Relaxed structures from a DFT study of gaseous WF6(NHMe2); name: (dimethylamine)hexafluorotungsten

They can include metastable forms and fragments. An ion may have rearranged or come apart. Learned potentials proposed many of the starting structures.

The cation of WF6(NHMe2) (2 C, 6 F, 7 H, 1 N and 1 W atoms, charge +1, doublet), relaxed in ωB97X-D3(BJ):
17
pbc="F F F"
W 0.126 -2.186 1.865
F 1.554 -1.145 1.321
F -0.902 -1.061 0.738
F -0.18 -1.001 3.221
F 0.4 -3.268 0.419
F -1.391 -3.091 2.284
F 1.187 -3.21 2.91
C 0.957 1.761 -0.583
N -0.249 1.092 -0.973
C -1.025 1.441 -2.126
H 0.682 2.571 0.126
H 1.442 2.217 -1.457
H 1.62 1.059 -0.056
H -0.574 0.312 -0.387
H -0.749 0.746 -2.946
H -0.803 2.469 -2.442
H -2.094 1.295 -1.913

The anion of WF6(NHMe2) (2 C, 6 F, 7 H, 1 N and 1 W atoms, charge -1, doublet), relaxed in ωB97X-D3(BJ):
17
pbc="F F F"
W 0.366 0.989 2.174
F -1.222 1.2 1.105
F 0.408 2.876 2.513
F 1.951 0.762 3.228
F 1.422 1.231 0.652
F -0.706 0.729 3.676
F 0.314 -0.904 1.818
C 0.522 -1.604 -1.335
N -0.802 -1.02 -1.181
C -0.943 0.224 -1.922
H 0.618 -2.482 -0.679
H 0.661 -1.938 -2.38
H 1.344 -0.903 -1.084
H -0.953 -0.826 -0.197
H -0.157 0.969 -1.685
H -0.905 0.016 -3.007
H -1.917 0.682 -1.695

The neutral form of WF5(NHMe2) (2 C, 5 F, 7 H, 1 N and 1 W atoms, doublet), relaxed in ωB97X-D3(BJ):
16
pbc="F F F"
W -1.567 -0.379 -0.565
F -1.796 1.361 -1.153
F -0.815 -1.893 0.18
F -3.214 -1.107 -1.076
F -0.825 -0.832 -2.26
F -2.291 0.12 1.126
C 1.555 -0.081 -0.69
N 0.41 0.48 0.065
C 0.64 0.411 1.527
H 2.495 0.402 -0.38
H 1.615 -1.158 -0.487
H 1.391 0.063 -1.764
H 0.324 1.463 -0.188
H 0.679 -0.645 1.826
H -0.193 0.894 2.051
H 1.591 0.9 1.79

The cation of WF5(NHMe2) (2 C, 5 F, 7 H, 1 N and 1 W atoms, charge +1, singlet), relaxed in ωB97X-D3(BJ):
16
pbc="F F F"
W 1.126 1.005 -0.844
F 2.186 2.165 -1.732
F 1.597 -0.465 -1.809
F -0.343 1.194 -1.892
F 2.354 0.566 0.425
F 0.392 2.201 0.307
C -1.206 -1.084 -0.512
N -0.053 -0.51 0.251
C -0.474 -0.105 1.63
H -0.865 -1.429 -1.497
H -1.973 -0.31 -0.636
H -1.624 -1.93 0.05
H 0.618 -1.272 0.37
H 0.395 0.26 2.192
H -0.906 -0.975 2.144
H -1.227 0.688 1.554

The anion of WF5(NHMe2) (2 C, 5 F, 7 H, 1 N and 1 W atoms, charge -1, triplet), relaxed in ωB97X-D3(BJ):
16
pbc="F F F"
W -1.448 -0.725 -0.43
F -0.956 -2.066 0.9
F -1.774 0.763 -1.668
F -3.058 -1.754 -0.938
F -2.338 0.324 0.97
F -0.39 -1.628 -1.799
C 1.353 0.59 -0.879
N 0.304 0.554 0.148
C 0.821 0.252 1.488
H 2.152 1.311 -0.621
H 1.782 -0.416 -0.981
H 0.895 0.858 -1.839
H -0.166 1.456 0.17
H 1.226 -0.769 1.488
H -0.014 0.283 2.2
H 1.61 0.967 1.791
